Relaxed crystal structures

BaSr3Zr4Se12 (Pm), relaxed in r2SCAN:
{"group": "Pm", "cell": {"a": 9.068, "b": 4.001, "c": 14.69, "beta": 90.08}, "sites": [["Ba", "1a", -0.0013, 0, -0.0006], ["Sr", "1a", 0.4938, 0, 0.853], ["Sr", "1b", 0.3767, 0.5, 0.4973], ["Sr", "1b", 0.8729, 0.5, 0.3547], ["Zr", "1a", 0.2632, 0, 0.2386], ["Zr", "1a", 0.7624, 0, 0.619], ["Zr", "1b", 0.1064, 0.5, 0.7285], ["Zr", "1b", 0.5966, 0.5, 0.1191], ["Se", "1a", 0.1435, 0, 0.3974], ["Se", "1a", 0.2725, 0, 0.6583], ["Se", "1a", 0.4069, 0, 0.0714], ["Se", "1a", 0.6448, 0, 0.4584], ["Se", "1a", 0.7647, 0, 0.1889], ["Se", "1a", 0.9201, 0, 0.7801], ["Se", "1b", 0.0924, 0.5, 0.1723], ["Se", "1b", 0.2314, 0.5, 0.8869], ["Se", "1b", 0.4515, 0.5, 0.285], ["Se", "1b", 0.5961, 0.5, 0.6894], ["Se", "1b", 0.7115, 0.5, 0.9583], ["Se", "1b", 0.9482, 0.5, 0.5682]]}
